Relaxed structures: amorphous Hf35La25Y25Ti15 oxide

A learned potential made each cell by melting and quenching, and DFT then relaxed it at 0 K.

A cell of the glass, with its volume free (Hf13La9O63Ti5Y9), relaxed in r2SCAN+rVV10:
99
Lattice="11.0466 0 0 0 11.0466 0 0 0 11.0466" pbc="T T T"
Ti 4.67 3.284 0.242
La 10.246 5.857 0.204
O 1.244 10.007 0.155
O 8.798 9.775 0.482
La 6.88 0.234 0.639
O 10.57 3.465 0.554
O 8.272 7.225 0.585
O 4.627 10.684 0.634
O 6.425 2.745 0.863
Hf 10.612 10.897 0.894
Hf 8.739 3.022 1.152
O 1.407 6.009 1.401
Y 6.772 5.752 1.476
O 3.777 2.396 1.618
O 1.034 1.159 1.737
Hf 4.583 8.906 1.668
O 9.128 1.103 1.879
La 1.591 3.574 1.997
O 4.728 6.877 2.086
O 6.619 9.087 2.051
Hf 8.804 8.473 2.165
O 2.608 9.001 2.21
O 8.596 4.647 2.269
O 10.739 9.411 2.256
O 10.235 6.965 2.556
Hf 1.148 7.685 2.727
O 6.701 0.936 3.073
O 5.794 4.597 3.122
Y 5.194 2.502 3.421
O 7.656 7.168 3.395
O 3.23 3.984 3.744
La 1.744 10.859 3.651
Hf 4.406 5.834 3.837
O 4.816 9.371 3.791
Hf 8.479 0.645 3.857
O 2.471 6.676 3.883
O 8.407 9.605 3.948
O 0.429 3.965 4.214
Ti 6.498 8.526 4.171
O 3.966 0.827 4.311
O 8.989 2.663 4.277
La 9.33 5.486 4.271
O 10.591 0.502 4.389
O 0.874 8.687 4.51
Ti 10.803 2.319 4.986
O 5.541 7.149 4.98
O 1.616 1.982 5.286
Ti 4.576 10.53 5.297
Hf 2.23 4.088 5.492
O 5.812 2.62 5.615
O 3.818 5.374 5.78
O 6.332 9.661 5.824
O 2.909 10.004 5.78
O 8.248 0.596 5.912
O 7.713 5.055 5.893
Y 2.414 7.705 5.892
La 10.165 9.525 5.975
Y 7.951 2.908 6.3
O 1.32 5.623 6.448
O 9.759 6.608 6.54
O 10.272 2.747 6.613
O 4.837 0.347 7.159
Y 2.237 0.776 7.181
O 3.121 3.043 7.177
O 0.777 8.248 7.292
O 0.304 11.005 7.337
Hf 5.084 2.44 7.415
Y 5.028 6.109 7.372
Hf 7.149 10.765 7.382
O 3.884 7.907 7.577
Hf 8.261 5.833 7.65
O 8.696 9.565 7.843
O 7.027 1.708 8.03
O 6.04 4.169 7.993
Hf 0.265 6.438 7.988
O 8.606 3.951 8.339
O 6.85 7.065 8.332
O 3.352 5.293 8.702
O 2.69 10.486 8.931
La 10.365 2.197 8.962
Ti 2.288 3.828 8.989
O 0.608 4.535 8.977
Y 4.506 9.377 8.961
O 1.716 1.998 9.061
O 9.514 6.725 9.095
Y 0.711 9.571 9.141
O 6.562 10.097 9.304
Hf 7.064 3.34 9.639
O 4.938 2.388 9.677
Y 8.045 8.437 9.695
O 0.983 7.251 9.765
O 10.46 0.191 9.977
O 8.343 1.967 10.391
O 2.725 3.814 10.826
La 3.06 6.411 10.775
O 4.49 8.183 10.767
O 8.033 4.589 10.856
La 2.679 0.724 10.989
O 5.238 4.962 11.002

A cell of the glass, with its volume free (Hf12La9O63Ti6Y9), relaxed in r2SCAN+rVV10:
99
Lattice="11.0397 0 0 0 11.0397 0 0 0 11.0397" pbc="T T T"
Y 5.464 10.897 0.043
O 9.396 6.189 0.233
Ti 2.406 1.309 0.264
Ti 9.728 8.063 0.445
O 1.407 10.746 0.385
O 5.537 2.187 0.475
O 7.319 4.589 0.544
O 0.994 4.698 0.478
O 0.627 2.059 0.688
O 3.602 5.922 0.789
O 6.342 7.042 0.877
O 0.546 7.716 1.127
O 3.087 2.982 1.168
O 4.768 9.047 1.195
La 10.323 0.118 1.412
O 8.7 1.987 1.429
O 3.535 0.438 1.505
La 9.928 4.206 1.576
Y 2.49 9.352 1.576
Hf 2.32 4.793 2.031
O 9.304 8.716 2.022
Hf 4.493 2.05 2.345
La 6.071 5.282 2.498
O 5.982 0.453 2.573
Ti 5.305 8.819 2.995
O 0.932 9.961 3.035
Hf 7.66 1.589 3.12
O 0.878 3.818 3.066
O 3.935 4.12 3.147
Y 10.959 7.972 3.383
O 9.047 0.188 3.466
O 6.011 2.883 3.515
O 1.889 6.288 3.515
O 5.013 7.163 3.521
O 8.724 3.316 3.601
O 3.762 9.497 3.735
O 10.132 5.802 3.877
O 3.585 1.419 4.156
O 7.507 5.761 4.201
O 6.52 9.368 4.247
Hf 0.791 4.9 4.742
Ti 8.767 4.558 4.833
Y 5.306 0.173 4.853
Y 1.861 10.721 4.891
O 9.63 8.915 4.996
Hf 4.165 3.483 5.07
O 7.388 0.988 5.198
O 10.907 0.636 5.352
La 3.471 7.361 5.389
La 7.673 7.681 5.476
O 1.262 8.627 5.529
Hf 9.1 10.792 5.457
O 2.284 3.643 5.656
O 4.694 5.274 5.683
O 10.311 4.125 5.843
O 5.242 2.138 6.131
O 1.617 6.045 6.308
O 7.664 4.028 6.386
O 4.199 10.039 6.446
O 9.672 6.921 6.701
Ti 10.946 8.229 6.817
O 5.628 7.536 6.88
O 7.629 9.567 7.019
Hf 7.072 2.042 7.079
O 1.809 0.283 7.168
Hf 0.012 1.244 7.314
O 8.942 1.198 7.284
O 10.377 9.943 7.438
Y 5.891 5.279 7.61
Hf 5.694 9.429 7.649
Hf 2.175 4.673 7.659
O 0.83 2.972 7.766
La 3.72 1.388 7.932
O 4.016 3.779 7.878
O 6.026 0.45 7.966
La 9.58 4.906 8.003
O 0.658 7.83 8.447
O 6.558 3.158 8.705
O 7.767 5.931 8.727
O 0.632 4.982 9.003
O 3.074 5.914 8.995
Y 8.667 10.036 9.095
O 11.032 1.014 9.309
La 1.368 9.928 9.253
O 5.404 9.049 9.568
O 5.589 6.005 9.746
O 2.508 2.586 9.793
Hf 0.477 3.027 9.929
O 3.522 0.275 9.955
O 9.57 3.46 10.06
La 4.381 4.035 10.309
Y 1.419 6.57 10.309
O 8.188 8.143 10.256
O 7.565 0.278 10.441
O 10.283 9.596 10.527
Y 7.61 2.512 10.592
Ti 7.532 6.309 10.559
O 2.776 8.349 10.585
Hf 4.653 7.492 10.749

A cell of the glass, with its volume free (Hf13La9O63Ti5Y9), relaxed in r2SCAN+rVV10:
99
Lattice="11.1597 0 0 0 11.1597 0 0 0 11.1597" pbc="T T T"
O 8.213 7.085 0.04
O 10.951 5.924 0.06
Y 6.47 1.36 0.413
O 5.573 5.629 0.384
Y 1.442 7.76 0.367
Hf 9.804 2.029 0.639
La 8.33 9.394 0.672
Y 2.307 0.632 0.89
La 3.734 3.997 0.904
O 4.522 11.062 1.054
O 9.673 3.9 1.443
O 0.346 1.542 1.493
Ti 5.56 7.168 1.467
O 5.859 2.955 1.668
La 7.479 4.656 1.683
O 2.034 9.77 1.869
O 8.461 1.046 2.004
O 3.841 7.252 2.093
O 6.497 8.798 2.215
O 3.05 2.138 2.323
Hf 10.763 5.428 2.316
O 1.63 4.63 2.38
O 0.969 7.121 2.38
O 9.689 9.496 2.738
O 6.487 6.391 2.94
O 9.234 6.494 2.877
La 4.311 9.644 3.025
O 4.211 4.785 3.212
Y 1.12 2.563 3.307
Hf 2.6 6.118 3.394
Y 5.003 2.391 3.593
Hf 9.361 0.185 3.657
La 0.7 9.201 3.721
O 6.701 4.02 3.905
O 10.621 4.058 3.893
Y 7.947 8.099 3.91
O 0.333 0.514 4.02
O 4.218 0.337 4.176
O 2.717 7.996 4.524
O 7.9 10.322 4.491
Hf 5.563 5.557 4.637
O 0.955 6.168 4.791
O 5.881 7.555 5.133
O 9.269 1.5 5.231
O 6.386 1.566 5.329
O 3.538 5.604 5.43
O 1.356 3.154 5.491
Y 7.922 3.237 5.453
O 4.081 2.754 5.565
O 10.32 10.068 5.709
Hf 11.102 4.66 5.778
O 9.146 5.08 5.963
Hf 4.587 0.728 6.142
Ti 2.189 6.996 6.129
O 8.691 7.767 6.066
O 6.506 4.967 6.411
O 5.891 10.317 6.386
Y 7.885 0.183 6.477
La 0.467 1.025 6.461
O 2.717 11.101 6.628
Hf 2.974 3.912 6.68
O 0.987 8.18 6.824
Hf 5.478 8.449 6.924
Hf 10.162 8.684 7.105
O 1.505 5.41 7.151
O 3.586 7.685 7.23
Hf 8.078 6.16 7.297
O 7.686 2.326 7.521
O 10.672 3.544 7.499
O 4.753 1.636 7.969
O 2.151 2.533 8.016
O 9.777 1.013 8.094
O 6.474 7.21 8.072
Y 2.459 9.565 8.164
O 8.78 9.73 8.239
O 3.946 4.552 8.363
O 9.761 6.957 8.376
O 0.318 10.158 8.382
O 4.741 9.5 8.528
La 6.061 3.546 8.617
Hf 9.217 2.952 8.746
O 8.236 4.759 8.78
Ti 9.966 10.757 9.177
Ti 3.393 1.836 9.284
La 1.119 4.336 9.493
La 4.308 6.724 9.541
O 3.056 0.118 9.853
O 10.663 2.822 10.15
O 2.876 8.614 10.157
Ti 9.725 6.935 10.29
O 4.891 2.429 10.366
O 8.014 2.535 10.538
Hf 4.779 9.975 10.456
O 6.672 10.604 10.551
O 2.342 2.65 10.658
O 2.534 5.846 10.733
O 10.494 8.532 10.658
O 9.678 0.098 10.886
O 5.371 8.205 11.091

A cell of the glass, with its volume free (Hf13La9O65Ti6Y9), relaxed in r2SCAN+rVV10:
102
Lattice="11.2577 0 0 0 11.2577 0 0 0 11.2577" pbc="T T T"
Y 7.564 7.989 0.14
O 4.022 7.02 0.226
O 4.121 1.635 0.287
Hf 5.869 3.002 0.361
O 5.62 5.018 0.491
O 1.511 2.044 0.612
O 6.566 1.004 0.8
Hf 4.958 10.981 0.785
O 9.29 1.131 0.905
O 5.893 9.156 1.241
O 3.228 9.834 1.24
O 9.982 8.546 1.251
Ti 9.478 10.559 1.402
Hf 3.695 5.277 1.469
O 7.684 6.404 1.731
Hf 4.269 8.194 1.803
O 10.972 5.712 1.911
O 7.357 3.337 1.969
La 9.767 3.542 1.994
O 2.324 6.811 2.094
La 1.032 9.039 2.077
Y 3.067 2.027 2.235
O 4.79 3.539 2.246
O 10.98 10.884 2.438
O 4.69 0.489 2.7
O 2.447 4.164 2.687
O 4.981 6.406 2.7
O 8.191 10.405 2.685
Hf 6.62 5.041 2.782
Y 7.423 1.193 2.878
La 9.3 7.115 3.243
Hf 1.194 5.588 3.456
O 0.045 3.909 3.77
O 9.31 1.979 3.937
O 4.276 8.655 3.884
O 8.354 4.937 4.122
O 0.353 7.31 4.058
O 2.442 1.58 4.263
O 1.502 9.83 4.257
La 0.199 0.68 4.356
O 5.571 4.872 4.645
O 2.938 5.94 4.749
Hf 4.746 6.912 4.745
O 6.837 7.278 4.662
O 9.649 8.882 4.662
O 6.64 0.534 4.79
La 3.864 10.867 4.778
La 3.538 3.685 5.031
La 7.597 9.599 5.168
Y 9.976 3.555 5.428
Hf 0.245 8.676 5.577
O 10.981 10.543 6.142
O 4.992 2.171 6.18
O 0.622 4.645 6.24
Y 7.082 5.355 6.194
Hf 6.963 1.53 6.494
O 11.088 1.87 6.588
O 8.074 3.199 6.629
O 2.755 0.154 6.765
O 5.207 6.852 6.803
O 5.464 9.967 6.789
O 10.453 7.4 6.894
O 8.232 0.057 6.98
O 1.679 8.509 7.05
O 2.889 3.436 7.305
O 7.774 8.265 7.284
Hf 1.668 1.59 7.567
Hf 10.137 0.142 7.697
O 5.618 4.354 7.673
Ti 1.18 4.705 7.891
O 8.414 5.659 7.929
Hf 5.865 8.318 7.904
Ti 4.728 2.853 7.977
Ti 9.188 7.325 8.099
O 6.028 1.384 8.316
Y 4.267 10.911 8.398
O 2.3 6.12 8.6
Ti 2.128 7.973 8.636
O 9.957 9.591 8.633
O 0.614 0.454 8.802
O 10.924 5.159 8.752
O 3.862 8.621 8.78
O 3.289 1.489 8.924
O 9.373 1.542 9.084
O 1.144 3.059 9.117
Y 8.979 3.794 9.131
La 4.682 5.817 9.619
O 6.415 7.452 9.625
O 4.622 3.449 9.865
O 0.862 8.16 10.041
Y 7.526 0.645 10.094
O 9.442 7.361 10.05
O 5.584 10.641 10.117
O 7.347 2.968 10.299
Ti 10.388 9.113 10.314
Hf 2.715 2.755 10.416
Y 11.004 1.454 10.675
La 0.322 5.829 10.922
O 8.528 9.978 10.931
O 10.25 3.755 10.979
O 2.621 4.666 11.101
O 11.121 10.515 11.186

A cell of the glass, with its volume free (Hf13La9O63Ti5Y9), relaxed in r2SCAN+rVV10:
99
Lattice="11.0011 0 0 0 11.0011 0 0 0 11.0011" pbc="T T T"
O 1.462 3.274 0.016
Ti 0.766 8.815 0.127
O 4.467 4.981 0.201
Hf 0.592 5.164 0.213
O 9.912 2.159 0.294
Y 9.186 10.899 0.251
Y 3.297 6.92 0.56
O 0.6 7.123 0.792
Hf 0.743 1.62 1.072
O 2.72 0.929 1.21
O 4.926 9.933 1.177
O 7.698 9.348 1.328
O 10.415 9.17 1.63
La 8.431 3.536 1.655
O 2.159 5.249 1.74
La 3.723 3.246 1.767
La 9.154 7.079 1.846
O 2.423 8.785 1.923
O 10.523 4.916 2.012
O 10.432 0.627 2.339
Hf 6.486 10.566 2.333
O 7.516 1.219 2.435
Hf 3.29 10.587 2.54
O 5.874 3.514 2.593
O 4.231 6.984 2.611
O 1.066 2.721 2.793
O 7.696 5.579 2.858
Ti 10.918 9.946 3.235
O 4.916 0.67 3.353
Hf 1.178 4.636 3.418
Ti 2.863 7.747 3.513
Y 5.602 5.555 3.631
O 1.577 10.988 3.632
Hf 6.616 2.273 3.994
O 8.515 2.965 4.023
O 3.442 4.294 3.99
O 6.732 9.637 4.033
O 9.316 7.458 4.229
O 0.971 8.644 4.25
O 3.676 9.267 4.242
O 1.986 6.362 4.403
O 9.637 10.234 4.487
La 10.483 1.731 4.581
O 10.752 5.168 4.814
O 6.256 3.957 5.218
La 8.443 5.099 5.243
O 4.487 6.512 5.336
Hf 8.125 8.69 5.264
O 6.951 6.964 5.435
O 1.376 3.415 5.463
Y 5.181 10.477 5.482
O 6.518 1.179 5.718
Y 2.049 9.953 5.717
Y 0.009 7.303 5.764
Hf 3.151 5.14 5.85
O 3.41 0.672 6.02
O 0.637 0.588 6.418
O 9.776 3.208 6.5
Ti 0.145 4.393 6.692
O 6.522 9.195 6.653
Hf 2.121 1.934 6.89
O 1.576 5.968 6.937
Hf 5.52 7.354 6.934
O 9.271 8.502 6.892
O 3.592 3.436 6.953
Y 5.761 2.831 7.064
O 3.8 8.646 7.113
O 9.899 5.782 7.226
O 1.129 8.664 7.276
O 4.007 6.106 7.823
O 0.949 3.401 8.062
La 7.381 10.877 8.24
O 7.525 2.41 8.341
O 6.826 6.54 8.309
Hf 2.494 7.448 8.254
O 5.289 1.249 8.532
Y 0.353 10.496 8.546
O 2.137 0.931 8.637
O 5.508 4.029 8.88
Y 9.03 7.186 8.864
O 9.589 0.54 9.008
La 9.577 2.976 9.064
La 3.186 3.946 9.329
O 5.622 9.726 9.348
O 10.713 8.569 9.72
O 8.174 9.192 9.702
O 2.04 5.96 9.839
La 3.87 0.013 9.98
Ti 6.266 2.342 9.963
O 2.403 8.671 10.014
O 9.942 5.256 10.124
Hf 6.133 5.551 10.08
O 5.078 7.313 10.419
O 7.194 0.902 10.66
O 7.241 3.863 10.717
Hf 6.527 8.679 10.735
O 4.608 2.241 10.788
O 7.622 6.824 10.899
O 0.577 10.811 10.902

A cell of the glass, with its volume free (Hf12La9O63Ti6Y9), relaxed in r2SCAN+rVV10:
99
Lattice="10.961 0 0 0 10.961 0 0 0 10.961" pbc="T T T"
O 0.63 0.893 0.12
O 8.386 7.177 0.221
O 9.218 2.624 0.255
O 10.362 5.371 0.401
O 7.371 4.595 0.489
O 3.276 9.978 0.739
O 6.265 8.815 0.811
O 7.618 0.215 0.95
La 3.885 1.309 0.985
Hf 0.953 6.573 1.008
O 3.936 3.817 1.09
Y 1.087 9.828 1.37
O 6.116 2.333 1.487
Hf 8.719 5.743 1.637
Ti 4.692 9.164 1.627
Y 8.438 8.976 1.7
La 0.154 3.054 1.753
O 5.503 5.915 1.78
O 10.016 10.58 1.797
Ti 6.086 4.199 1.95
O 1.59 5.033 2.12
O 10.495 7.599 2.081
O 2.19 7.891 2.072
O 5.146 10.774 2.472
O 2.356 2.327 2.66
Hf 7.054 0.941 2.775
Hf 3.158 4.215 3.019
O 7.5 4.564 3.075
O 10.031 5.079 3.08
O 8.173 7.143 3.057
O 8.775 1.819 3.151
O 4.666 8.222 3.172
O 1.314 10.911 3.281
O 5.082 3.734 3.555
O 7.744 10.189 3.716
Ti 2.701 7.519 3.778
Y 10.017 0.108 4.027
O 3.555 5.959 4.061
La 6.015 6.356 4.236
O 0.079 2.425 4.28
Hf 9.929 6.847 4.32
Y 9.124 3.579 4.424
Hf 1.815 1.469 4.514
O 6.154 1.429 4.672
O 1.077 6.98 4.718
La 4.959 10.137 4.818
O 10.028 8.836 4.879
O 2.941 8.948 4.875
O 2.753 3.418 4.966
Hf 4.792 2.769 5.398
O 3.57 1.026 5.576
O 8.211 6.866 5.685
O 0.624 0.28 5.813
O 10.059 5.212 5.781
O 5.82 8.158 5.777
O 7.696 3.722 5.996
O 5.075 4.735 6.004
O 9.037 0.635 6.286
La 1.209 8.864 6.316
La 8.098 9.181 6.253
La 1.325 4.937 6.624
Hf 8.167 5.352 7.127
Y 7.462 1.899 7.234
O 5.324 2.451 7.334
Ti 10.562 0.37 7.43
O 5.793 10.281 7.394
Hf 5.305 8.188 7.731
O 10.186 9.568 7.733
Ti 4.766 4.95 7.77
O 3.866 6.608 7.785
O 3.224 9.149 7.832
O 6.382 6.102 7.914
O 1.144 7.127 7.938
La 3.894 0.612 8.149
O 0.474 3.288 8.071
O 3.048 4.25 8.136
O 1.469 0.544 8.185
O 9.453 5.95 8.519
O 7.286 8.424 8.491
O 7.981 3.671 8.559
O 10.187 1.308 8.992
Hf 2.604 7.698 9.209
O 7.799 0.976 9.277
Ti 1.081 1.884 9.422
Y 9.825 7.93 9.405
Y 9.937 4.049 9.572
O 5.131 4.368 9.646
O 4.661 8.155 9.737
O 2.953 2.066 9.826
Y 6.746 10.151 9.906
O 5.275 0.842 10.113
Hf 3.088 4.147 10.198
Y 6.813 2.66 10.298
O 9.026 9.65 10.404
O 2.533 6.085 10.522
La 6.244 6.539 10.479
O 0.925 8.194 10.511
O 1.093 3.537 10.565
Hf 9.437 0.62 10.884
